Relaxed point defects in BaZn2O3 (Cmc21)

Each is one defect in a periodic cell, named by the atoms that it adds and removes. Nearby atoms may have rearranged, and its site needn't be the most stable one. Unless it was free, the lattice is the bulk crystal's, which may come from another functional.

Ga in place of one Zn atom (Ba12GaO36Zn23, charge +1), loosely relaxed in r2SCAN:
72
Lattice="10.5619 0 0 0 0 -11.1754 5.281 9.0849 -5.5877" pbc="T T T"
O 8.318 6.778 -14.839
O 12.84 6.751 -14.84
O 5.287 7.464 -14.088
Ba 5.289 4.741 -13.979
Ba 10.583 7.829 -13.971
Zn 12.458 5.04 -13.93
Zn 8.661 5.063 -13.926
Zn 7.156 8.041 -13.941
Zn 13.971 8.064 -13.947
O 7.732 2.379 -12.069
O 7.512 8.415 -12.052
O 3.001 2.217 -11.952
O 12.831 5.339 -12.025
O 8.256 5.426 -12.04
O 13.609 8.38 -12.044
O 5.277 4.498 -11.278
O 10.569 7.65 -11.262
Ba 5.439 1.307 -11.183
O 10.707 1.556 -11.246
Ba 10.522 4.347 -11.169
Ba 5.288 7.26 -11.202
Ga 1.905 0.985 -11.123
Zn 8.759 1.019 -11.13
Zn 3.368 4.023 -11.12
Zn 7.204 4.06 -11.145
Zn 8.662 7.133 -11.13
Zn 12.466 7.083 -11.142
O 2.262 0.693 -9.324
O 8.348 0.717 -9.248
O 2.965 3.683 -9.24
O 7.553 3.728 -9.248
O 12.844 6.725 -9.248
O 8.309 6.8 -9.223
O 5.289 1.447 -8.47
O 5.269 7.441 -8.463
O 10.54 4.488 -8.442
Ba 5.266 4.727 -8.398
Ba 10.601 7.843 -8.417
Ba 10.559 1.803 -8.32
Zn 3.4 1.991 -8.344
Zn 7.193 2.008 -8.343
Zn 12.443 5.028 -8.33
Zn 8.648 5.069 -8.344
Zn 7.125 8.064 -8.339
Zn 13.957 8.054 -8.349
O 2.995 2.308 -6.458
O 7.584 2.347 -6.46
O 8.229 5.432 -6.458
O 12.84 5.369 -6.434
O 7.452 8.443 -6.386
O 13.586 8.417 -6.445
O 5.267 4.521 -5.673
O 10.559 7.678 -5.696
Zn 8.68 1.013 -5.558
Ba 5.298 1.307 -5.599
O 10.561 1.639 -5.634
Zn 7.183 4.054 -5.559
Ba 10.521 4.369 -5.589
Zn 8.672 7.12 -5.556
Zn 12.45 7.095 -5.558
Ba 5.202 7.193 -5.609
Zn 1.877 1.02 -5.517
Zn 3.356 4.014 -5.537
O 8.259 0.667 -3.673
O 7.586 3.721 -3.669
O 2.224 0.702 -3.607
O 3.007 3.696 -3.623
O 10.556 4.513 -2.863
O 5.289 1.49 -2.829
Ba 10.503 1.817 -2.843
Zn 7.196 2.016 -2.76
Zn 3.386 1.986 -2.736

Ga in place of one Zn atom (Ba12GaO36Zn23, charge -1), relaxed in r2SCAN:
72
Lattice="10.5619 0 0 0 0 -11.1754 5.281 9.0849 -5.5877" pbc="T T T"
O 8.176 6.716 -14.784
O 12.919 6.684 -14.822
Ba 10.535 7.618 -13.959
Ba 5.214 4.923 -13.949
Zn 12.485 4.944 -13.942
Zn 8.592 4.973 -13.925
O 5.244 7.735 -13.93
Zn 7.177 8.127 -13.891
Zn 13.87 8.104 -13.885
O 4.395 2.993 -12.507
O 7.527 2.395 -12.062
O 8.35 5.317 -12.02
O 12.832 5.288 -12.049
O 7.677 8.468 -12.015
O 13.418 8.468 -12.021
Ba 5.379 1.085 -11.212
Zn 8.591 1.064 -11.153
Ga 1.98 1.182 -11.242
O 10.527 1.367 -11.229
Zn 3.63 4.124 -11.17
Ba 10.57 4.262 -11.199
O 10.554 7.431 -11.208
Zn 7.066 4.105 -11.149
Zn 8.614 7.018 -11.093
Zn 12.482 7.004 -11.144
Ba 5.262 7.635 -11.103
O 5.406 5.126 -11.049
O 2.181 0.73 -9.316
O 8.209 0.693 -9.261
O 3.168 3.744 -9.296
O 12.939 6.718 -9.263
O 7.519 3.675 -9.248
O 8.216 6.72 -9.186
O 5.24 1.249 -8.516
O 10.588 4.483 -8.518
Ba 10.483 1.721 -8.398
Zn 3.416 1.997 -8.432
Ba 5.338 4.981 -8.377
Zn 12.527 4.974 -8.407
Ba 10.6 7.606 -8.351
Zn 7.058 1.988 -8.346
Zn 8.649 4.969 -8.348
O 5.278 7.668 -8.336
Zn 7.207 8.119 -8.267
Zn 13.916 8.111 -8.314
O 3.025 2.362 -6.532
O 12.846 5.362 -6.512
O 13.375 8.443 -6.457
O 7.418 2.339 -6.444
O 8.309 5.284 -6.443
O 7.522 8.393 -6.339
Ba 5.21 1.061 -5.675
O 10.55 1.559 -5.688
Zn 3.439 4.057 -5.599
Ba 10.614 4.301 -5.612
O 5.257 4.783 -5.637
O 10.521 7.403 -5.597
Zn 1.939 1.117 -5.525
Zn 8.589 1.105 -5.527
Zn 7.082 4.056 -5.526
Zn 8.592 6.994 -5.506
Zn 12.455 7.014 -5.521
Ba 5.185 7.493 -5.501
O 2.891 3.62 -3.778
O 2.294 0.727 -3.626
O 8.376 0.748 -3.631
O 7.437 3.698 -3.633
O 5.341 1.063 -3.081
O 10.532 4.536 -2.913
Ba 10.582 1.801 -2.809
Zn 7.054 1.959 -2.772
Zn 3.537 1.992 -2.733
